Relaxed point defects in TiMoC2 (R-3m)

Each is one defect in a periodic cell, named by the atoms that it adds and removes. Nearby atoms may have rearranged, and its site needn't be the most stable one. Unless it was free, the lattice is the bulk crystal's, which may come from another functional.

O in place of one C atom (C49Mo25OTi25), relaxed in r2SCAN:
100
Lattice="-7.6303 -4.4054 5.0415 0 8.8107 5.0415 -7.6303 4.4054 -5.0415" pbc="T T T"
Ti -7.63 4.405 -4.93
Mo -9.328 3.425 -2.57
Mo -5.933 3.425 -2.57
Mo -7.63 6.366 -2.57
C -12.214 1.759 -1.246
C -9.155 1.778 -1.225
C -6.106 1.778 -1.225
C -3.046 1.759 -1.246
C -10.668 4.399 -1.225
O -7.63 4.405 -1.163
C -4.593 4.399 -1.225
C -9.144 7.039 -1.225
C -6.117 7.039 -1.225
C -7.63 9.698 -1.246
Ti -10.675 2.647 0.032
Ti -4.585 2.647 0.032
Ti -7.63 7.922 0.032
Ti -7.63 2.592 0.063
Ti -9.201 5.312 0.063
Ti -6.06 5.312 0.063
C -7.63 0.876 1.212
C -10.687 6.17 1.212
C -4.574 6.17 1.212
C -13.747 0.874 1.267
C -10.691 0.88 1.257
C -4.57 0.88 1.257
C -1.513 0.874 1.267
C -12.214 3.518 1.257
C -9.158 3.524 1.252
C -6.103 3.524 1.252
C -3.047 3.518 1.257
C -7.63 6.169 1.252
C -9.153 8.819 1.257
C -6.107 8.819 1.257
C -7.63 11.469 1.267
Mo -10.715 -0.873 2.524
Mo -4.546 -0.873 2.524
Mo -7.63 -0.839 2.484
Mo -12.297 1.711 2.512
Mo -9.109 1.744 2.539
Mo -6.152 1.744 2.539
Mo -2.963 1.711 2.512
Mo -13.743 4.373 2.524
Mo -7.63 4.405 2.484
Mo -1.517 4.373 2.524
Mo -10.674 4.455 2.539
Mo -4.586 4.455 2.539
Mo -12.172 7.027 2.484
Mo -9.196 7.017 2.539
Mo -6.065 7.017 2.539
Mo -3.089 7.027 2.484
Mo -10.659 9.716 2.524
Mo -4.601 9.716 2.524
Mo -7.63 9.794 2.512
C -7.63 -2.649 3.788
C -9.162 0.004 3.795
C -6.099 0.004 3.795
C -10.679 2.645 3.776
C -7.63 2.638 3.813
C -4.581 2.645 3.776
C -12.208 5.28 3.795
C -9.161 5.289 3.813
C -6.1 5.289 3.813
C -3.053 5.28 3.795
C -13.74 7.933 3.788
C -10.676 7.932 3.795
C -7.63 7.926 3.776
C -4.584 7.932 3.795
C -1.521 7.933 3.788
Ti -9.162 -1.756 4.983
Ti -6.099 -1.756 4.983
Ti -10.685 0.884 5.037
Ti -4.576 0.884 5.037
Ti -12.207 3.521 5.037
Ti -9.144 3.532 5.02
Ti -6.117 3.532 5.02
Ti -3.053 3.521 5.037
Ti -13.732 6.16 4.983
Ti -7.63 6.153 5.02
Ti -1.528 6.16 4.983
Ti -12.201 8.813 4.983
Ti -9.153 8.811 5.037
Ti -6.108 8.811 5.037
Ti -3.06 8.813 4.983
Ti -7.63 0.868 5.089
Ti -10.694 6.174 5.089
Ti -4.567 6.174 5.089
C -7.63 -0.884 6.247
C -12.211 7.05 6.247
C -3.049 7.05 6.247
C -9.161 1.764 6.289
C -6.1 1.764 6.289
C -10.683 4.4 6.289
C -7.63 4.405 6.262
C -4.578 4.4 6.289
C -9.152 7.052 6.289
C -6.109 7.052 6.289
Mo -7.63 2.703 7.567
Mo -9.104 5.256 7.567
Mo -6.156 5.256 7.567

H in place of one C atom (C49HMo25Ti25), relaxed in r2SCAN:
100
Lattice="-7.6303 -4.4054 5.0415 0 8.8107 5.0415 -7.6303 4.4054 -5.0415" pbc="T T T"
Ti -7.628 4.407 -4.972
Mo -9.251 3.469 -2.567
Mo -6.005 3.47 -2.566
Mo -7.628 6.281 -2.566
H -7.626 4.408 -1.35
C -12.205 1.764 -1.249
C -9.146 1.778 -1.225
C -6.109 1.778 -1.225
C -3.05 1.764 -1.248
C -10.663 4.406 -1.225
C -4.592 4.406 -1.225
C -9.145 7.036 -1.225
C -6.111 7.036 -1.225
C -7.628 9.692 -1.248
Ti -10.655 2.659 0.02
Ti -4.6 2.659 0.022
Ti -7.628 7.903 0.022
Ti -7.628 2.549 0.075
Ti -9.237 5.336 0.074
Ti -6.019 5.336 0.073
C -7.628 0.873 1.229
C -9.149 3.529 1.239
C -6.107 3.529 1.239
C -10.688 6.174 1.229
C -7.628 6.163 1.239
C -4.568 6.173 1.228
C -13.741 0.878 1.253
C -10.689 0.883 1.255
C -4.566 0.883 1.255
C -1.515 0.877 1.252
C -12.21 3.518 1.255
C -3.045 3.518 1.255
C -9.149 8.82 1.255
C -6.107 8.82 1.255
C -7.628 11.465 1.252
Mo -10.714 -0.866 2.536
Mo -7.628 -0.865 2.492
Mo -4.543 -0.864 2.536
Mo -12.253 1.736 2.522
Mo -3 1.734 2.523
Mo -9.134 1.761 2.534
Mo -6.122 1.76 2.534
Mo -13.737 4.37 2.536
Mo -10.672 4.425 2.534
Mo -7.627 4.407 2.473
Mo -4.585 4.427 2.534
Mo -1.519 4.371 2.535
Mo -12.193 7.043 2.492
Mo -9.167 7.034 2.534
Mo -6.089 7.032 2.534
Mo -3.063 7.042 2.492
Mo -10.65 9.714 2.536
Mo -4.604 9.716 2.535
Mo -7.628 9.75 2.523
C -7.628 -2.643 3.795
C -9.156 0.003 3.796
C -6.1 0.003 3.796
C -10.679 2.645 3.784
C -7.628 2.64 3.806
C -4.577 2.645 3.783
C -12.206 5.285 3.796
C -9.158 5.29 3.806
C -6.098 5.29 3.807
C -3.05 5.285 3.796
C -13.733 7.932 3.795
C -10.678 7.932 3.796
C -7.628 7.929 3.783
C -4.578 7.932 3.796
C -1.522 7.932 3.794
Ti -9.16 -1.769 5.011
Ti -6.095 -1.769 5.012
Ti -10.674 0.877 5.037
Ti -4.582 0.877 5.037
Ti -12.208 3.534 5.037
Ti -9.143 3.532 5.029
Ti -6.113 3.532 5.029
Ti -3.048 3.534 5.036
Ti -13.743 6.168 5.011
Ti -7.628 6.156 5.029
Ti -1.513 6.167 5.011
Ti -12.21 8.822 5.012
Ti -9.162 8.81 5.037
Ti -6.094 8.809 5.036
Ti -3.046 8.822 5.011
Ti -7.628 0.872 5.078
Ti -10.689 6.174 5.078
Ti -4.567 6.174 5.079
C -7.628 -0.894 6.274
C -9.156 1.759 6.292
C -6.099 1.759 6.292
C -10.685 4.407 6.292
C -7.628 4.407 6.256
C -4.571 4.407 6.292
C -12.219 7.057 6.274
C -9.156 7.054 6.292
C -6.099 7.054 6.292
C -3.037 7.057 6.274
Mo -7.628 2.706 7.561
Mo -9.101 5.257 7.561
Mo -6.155 5.257 7.562

B in place of one C atom (BC49Mo25Ti25), relaxed in r2SCAN:
100
Lattice="-7.6303 -4.4054 5.0415 0 8.8107 5.0415 -7.6303 4.4054 -5.0415" pbc="T T T"
Mo -9.164 3.52 -2.534
Mo -6.092 3.518 -2.534
Mo -7.63 6.181 -2.534
B -7.628 4.407 -1.263
C -12.205 1.764 -1.242
C -9.153 1.762 -1.244
C -6.103 1.762 -1.243
C -3.05 1.764 -1.242
C -10.681 4.408 -1.244
C -4.574 4.409 -1.243
C -9.156 7.05 -1.243
C -6.099 7.05 -1.243
C -7.628 9.693 -1.242
Ti -12.206 0.004 0.003
Ti -9.157 0 0
Ti -3.05 0.004 0.002
Ti -13.73 2.644 0.003
Ti -10.675 2.647 -0.006
Ti -7.628 2.613 0.028
Ti -4.581 2.647 -0.004
Ti -1.526 2.643 0
Ti -9.181 5.303 0.028
Ti -6.075 5.303 0.025
Ti -7.628 7.925 -0.004
Ti -9.152 10.573 0.002
Ti -6.104 10.573 0
C -13.732 0.882 1.248
C -10.68 0.883 1.243
C -4.576 0.883 1.243
C -1.523 0.883 1.246
C -12.205 3.526 1.243
C -9.154 3.526 1.248
C -6.102 3.525 1.247
C -3.05 3.525 1.244
C -7.628 6.169 1.247
C -9.154 8.812 1.243
C -6.102 8.812 1.244
C -7.628 11.456 1.246
C -7.628 0.874 1.252
C -10.688 6.173 1.252
C -4.568 6.173 1.252
Mo -10.677 -0.883 2.521
Mo -7.626 -0.885 2.523
Mo -4.58 -0.884 2.519
Mo -12.192 1.772 2.523
Mo -9.162 1.765 2.522
Mo -6.095 1.766 2.522
Mo -3.059 1.769 2.523
Mo -13.733 4.411 2.521
Mo -10.682 4.399 2.522
Mo -7.625 4.409 2.532
Mo -4.577 4.401 2.521
Mo -1.519 4.411 2.52
Mo -12.21 7.054 2.523
Mo -9.148 7.055 2.522
Mo -6.107 7.051 2.521
Mo -3.042 7.055 2.524
Mo -10.686 9.692 2.519
Mo -7.628 9.682 2.523
Mo -4.57 9.695 2.52
C -7.627 -2.643 3.799
C -9.153 0.001 3.798
C -6.102 0.001 3.798
C -10.679 2.645 3.803
C -7.628 2.645 3.798
C -4.576 2.645 3.801
C -12.206 5.289 3.798
C -9.153 5.288 3.798
C -6.103 5.287 3.799
C -3.05 5.289 3.797
C -13.733 7.932 3.799
C -10.681 7.931 3.798
C -7.628 7.931 3.801
C -4.575 7.93 3.797
C -1.523 7.931 3.8
Ti -7.628 -4.404 5.04
Ti -10.677 0.881 5.043
Ti -7.628 0.886 5.038
Ti -4.578 0.88 5.041
Ti -12.206 3.529 5.043
Ti -9.156 3.525 5.044
Ti -6.1 3.525 5.046
Ti -3.049 3.528 5.039
Ti -10.677 6.167 5.038
Ti -7.628 6.171 5.046
Ti -4.58 6.166 5.038
Ti -6.099 8.811 5.04
C -7.628 -0.873 6.281
C -9.153 1.764 6.285
C -6.103 1.765 6.285
C -10.679 4.407 6.285
C -7.628 4.407 6.288
C -4.577 4.407 6.284
C -12.2 7.046 6.281
C -9.153 7.049 6.285
C -6.102 7.049 6.284
C -3.056 7.046 6.281
Mo -7.629 2.642 7.562
Mo -9.157 5.288 7.563
Mo -6.099 5.289 7.565

S in place of one C atom (C49Mo25STi25), relaxed in r2SCAN:
100
Lattice="-7.6303 -4.4054 5.0415 0 8.8107 5.0415 -7.6303 4.4054 -5.0415" pbc="T T T"
Ti -7.63 4.405 -4.92
Mo -9.395 3.386 -2.575
Mo -5.865 3.386 -2.575
Mo -7.63 6.443 -2.575
S -7.63 4.405 -1.312
C -12.219 1.756 -1.242
C -9.162 1.761 -1.222
C -6.099 1.761 -1.222
C -3.041 1.756 -1.242
C -10.686 4.402 -1.222
C -4.574 4.402 -1.222
C -9.155 7.054 -1.222
C -6.106 7.054 -1.222
C -7.63 9.704 -1.242
Ti -10.683 2.643 0.03
Ti -4.578 2.643 0.03
Ti -7.63 7.93 0.03
Ti -7.63 2.514 0.14
Ti -9.268 5.351 0.14
Ti -5.992 5.351 0.14
C -7.63 0.833 1.235
C -10.724 6.191 1.235
C -4.537 6.191 1.235
C -13.733 0.882 1.265
C -10.689 0.877 1.256
C -4.571 0.877 1.256
C -1.528 0.882 1.265
C -12.216 3.52 1.256
C -9.166 3.519 1.261
C -6.094 3.519 1.261
C -3.045 3.52 1.256
C -7.63 6.179 1.261
C -9.156 8.819 1.256
C -6.104 8.819 1.256
C -7.63 11.452 1.265
Mo -10.716 -0.897 2.51
Mo -4.545 -0.897 2.51
Mo -7.63 -0.844 2.488
Mo -12.271 1.726 2.501
Mo -9.109 1.744 2.545
Mo -6.152 1.744 2.545
Mo -2.989 1.726 2.501
Mo -13.765 4.384 2.51
Mo -7.63 4.405 2.498
Mo -1.495 4.384 2.51
Mo -10.675 4.456 2.545
Mo -4.586 4.456 2.545
Mo -12.177 7.03 2.488
Mo -9.196 7.017 2.545
Mo -6.064 7.017 2.545
Mo -3.084 7.03 2.488
Mo -10.68 9.729 2.51
Mo -4.581 9.729 2.51
Mo -7.63 9.764 2.501
C -7.63 -2.656 3.795
C -9.163 0.002 3.789
C -6.098 0.002 3.789
C -10.674 2.648 3.777
C -7.63 2.642 3.813
C -4.587 2.648 3.777
C -12.21 5.28 3.789
C -9.158 5.287 3.813
C -6.103 5.287 3.813
C -3.05 5.28 3.789
C -13.746 7.936 3.795
C -10.678 7.934 3.789
C -7.63 7.92 3.777
C -4.583 7.934 3.789
C -1.515 7.936 3.795
Ti -9.156 -1.75 4.988
Ti -6.104 -1.75 4.988
Ti -10.671 0.883 5.041
Ti -4.589 0.883 5.041
Ti -12.202 3.533 5.041
Ti -9.14 3.533 5.019
Ti -6.12 3.533 5.019
Ti -3.059 3.533 5.041
Ti -7.63 6.149 5.019
Ti -13.724 6.161 4.988
Ti -1.537 6.161 4.988
Ti -12.198 8.805 4.988
Ti -9.161 8.8 5.041
Ti -6.1 8.8 5.041
Ti -3.063 8.805 4.988
Ti -7.63 0.888 5.076
Ti -10.677 6.164 5.076
Ti -4.584 6.164 5.076
C -7.63 -0.829 6.195
C -12.164 7.023 6.195
C -3.097 7.023 6.195
C -9.157 1.774 6.288
C -6.104 1.774 6.288
C -10.672 4.399 6.288
C -7.63 4.405 6.27
C -4.589 4.399 6.288
C -9.146 7.043 6.288
C -6.115 7.043 6.288
Mo -7.63 2.696 7.571
Mo -9.111 5.26 7.571
Mo -6.15 5.26 7.571

Cl in place of one C atom (C49ClMo25Ti25), relaxed in r2SCAN:
100
Lattice="-7.6303 -4.4054 5.0415 0 8.8107 5.0415 -7.6303 4.4054 -5.0415" pbc="T T T"
Ti -7.63 4.405 -4.92
Mo -9.408 3.379 -2.616
Mo -5.853 3.379 -2.616
Mo -7.63 6.458 -2.616
Cl -7.63 4.405 -1.259
C -12.218 1.757 -1.247
C -9.158 1.773 -1.224
C -6.103 1.773 -1.224
C -3.043 1.757 -1.247
C -10.673 4.399 -1.224
C -4.587 4.399 -1.224
C -9.146 7.044 -1.224
C -6.115 7.044 -1.224
C -7.63 9.703 -1.247
Ti -10.673 2.649 0.036
Ti -4.588 2.649 0.036
Ti -7.63 7.919 0.036
Ti -7.63 2.462 0.177
Ti -9.314 5.377 0.177
Ti -5.947 5.377 0.177
C -7.63 0.813 1.233
C -10.741 6.201 1.233
C -4.519 6.201 1.233
C -13.741 0.877 1.264
C -10.691 0.878 1.258
C -4.569 0.878 1.258
C -1.52 0.877 1.264
C -12.216 3.518 1.258
C -9.163 3.521 1.259
C -6.098 3.521 1.259
C -3.045 3.518 1.258
C -7.63 6.175 1.259
C -9.155 8.82 1.258
C -6.106 8.82 1.258
C -7.63 11.461 1.264
Mo -10.703 -0.879 2.517
Mo -4.557 -0.879 2.517
Mo -7.63 -0.84 2.484
Mo -12.301 1.709 2.509
Mo -9.107 1.732 2.549
Mo -6.154 1.732 2.549
Mo -2.96 1.709 2.509
Mo -13.743 4.386 2.517
Mo -7.63 4.405 2.478
Mo -1.518 4.386 2.517
Mo -10.684 4.464 2.549
Mo -4.577 4.464 2.549
Mo -12.173 7.028 2.484
Mo -9.208 7.021 2.549
Mo -6.053 7.021 2.549
Mo -3.088 7.028 2.484
Mo -10.67 9.709 2.517
Mo -4.591 9.709 2.517
Mo -7.63 9.799 2.509
C -7.63 -2.656 3.792
C -9.163 0.001 3.796
C -6.097 0.001 3.796
C -10.671 2.65 3.769
C -7.63 2.644 3.813
C -4.589 2.65 3.769
C -12.212 5.28 3.796
C -9.156 5.286 3.813
C -6.105 5.286 3.813
C -3.049 5.28 3.796
C -13.746 7.936 3.792
C -10.679 7.935 3.796
C -7.63 7.917 3.769
C -4.582 7.935 3.796
C -1.515 7.936 3.792
Ti -9.165 -1.752 4.972
Ti -6.096 -1.752 4.972
Ti -10.662 0.887 5.041
Ti -4.599 0.887 5.041
Ti -12.193 3.539 5.041
Ti -9.139 3.535 5.015
Ti -6.122 3.535 5.015
Ti -3.068 3.539 5.041
Ti -7.63 6.147 5.015
Ti -13.73 6.155 4.972
Ti -1.531 6.155 4.972
Ti -12.195 8.813 4.972
Ti -9.161 8.79 5.041
Ti -6.099 8.79 5.041
Ti -3.065 8.813 4.972
Ti -7.63 0.882 5.078
Ti -10.681 6.167 5.078
Ti -4.579 6.167 5.078
C -7.63 -0.83 6.206
C -12.164 7.023 6.206
C -3.097 7.023 6.206
C -9.155 1.774 6.288
C -6.106 1.774 6.288
C -10.671 4.4 6.288
C -7.63 4.405 6.262
C -4.589 4.4 6.288
C -9.147 7.041 6.288
C -6.114 7.041 6.288
Mo -7.63 2.706 7.568
Mo -9.102 5.255 7.568
Mo -6.159 5.255 7.568
